Relaxed structures: I4/mmm Na4OI2(001) on Pn-3m Ag2O(100)

1 cell of Na4OI2(001) on 1 of Ag2O(100), with [100] along [010]; the film is strained by +2.8% and +2.8% in the plane and −1.4% along its normal. The learned potential PET-MAD placed the film on the substrate, for up to three pairs of terminations. DFT then relaxed up to 6 Å on each side of the interface, with the rest of the substrate held and the rest of the film rigid, and the same atoms of each slab alone.

The interface (20 Ag, 6 I, 12 Na and 13 O atoms), relaxed in r2SCAN+rVV10:
51
Lattice="4.7286 0 0 0 4.7286 0 0 0 57.6" pbc="T T F"
Ag 3.579 1.167 6.724
O 2.055 2.689 6.95
Ag 1.121 1.397 8.221
Ag 3.346 3.624 8.222
O 0.004 0.011 9.31
Ag 3.56 1.176 10.541
Ag 1.177 3.559 10.526
O 2.364 2.364 11.72
Ag 1.182 1.182 12.902
Ag 3.546 3.546 12.902
O 0 0 14.085
Ag 3.546 1.182 15.267
Ag 1.182 3.546 15.267
O 2.364 2.364 16.449
Ag 1.182 1.182 17.631
Ag 3.546 3.546 17.631
O 0 0 18.813
Ag 3.546 1.182 19.995
Ag 1.182 3.546 19.995
O 2.364 2.364 21.177
Ag 1.182 1.182 22.359
Ag 3.546 3.546 22.359
O 0 0 23.542
Ag 3.46 1.124 24.714
Ag 1.124 3.463 24.706
O 2.229 2.234 25.928
Ag 0.844 1.076 26.983
Ag 3.385 3.618 26.987
O 4.327 0.132 28.331
Ag 1.127 3.34 28.565
Na 4.312 0.068 30.666
I 2.138 2.243 30.793
Na 4.441 2.346 33.007
Na 2.035 4.667 33.008
O 4.401 4.708 32.971
Na 4.402 4.704 35.221
I 2.038 2.34 35.344
I 4.402 4.704 38.405
Na 2.038 2.34 38.528
O 2.039 2.34 40.758
Na 4.403 2.339 40.759
Na 2.036 4.704 40.758
Na 2.038 2.34 42.989
I 4.402 4.704 43.112
I 2.037 2.34 46.173
Na 4.402 4.704 46.296
Na 4.408 2.346 48.525
Na 2.04 4.701 48.522
O 4.407 4.705 48.521
Na 4.404 4.701 50.735
I 2.033 2.34 50.892

The strained slab of I4/mmm Na4OI2(001) alone (6 I, 12 Na and 3 O atoms), relaxed in r2SCAN+rVV10:
21
Lattice="4.7286 0 0 0 4.7286 0 0 0 33.6" pbc="T T F"
I 2.029 2.338 6.667
Na 4.396 4.702 6.824
Na 4.394 2.34 9.038
Na 2.034 4.702 9.038
O 4.397 4.704 9.038
Na 4.396 4.702 11.262
I 2.031 2.338 11.385
I 4.395 4.702 14.447
Na 2.032 2.338 14.57
O 2.032 2.338 16.8
Na 4.397 2.337 16.8
Na 2.03 4.702 16.8
Na 2.032 2.338 19.03
I 4.395 4.702 19.153
I 2.031 2.338 22.214
Na 4.396 4.702 22.337
Na 4.402 2.344 24.566
Na 2.034 4.699 24.563
O 4.4 4.703 24.563
Na 4.398 4.699 26.776
I 2.026 2.338 26.933
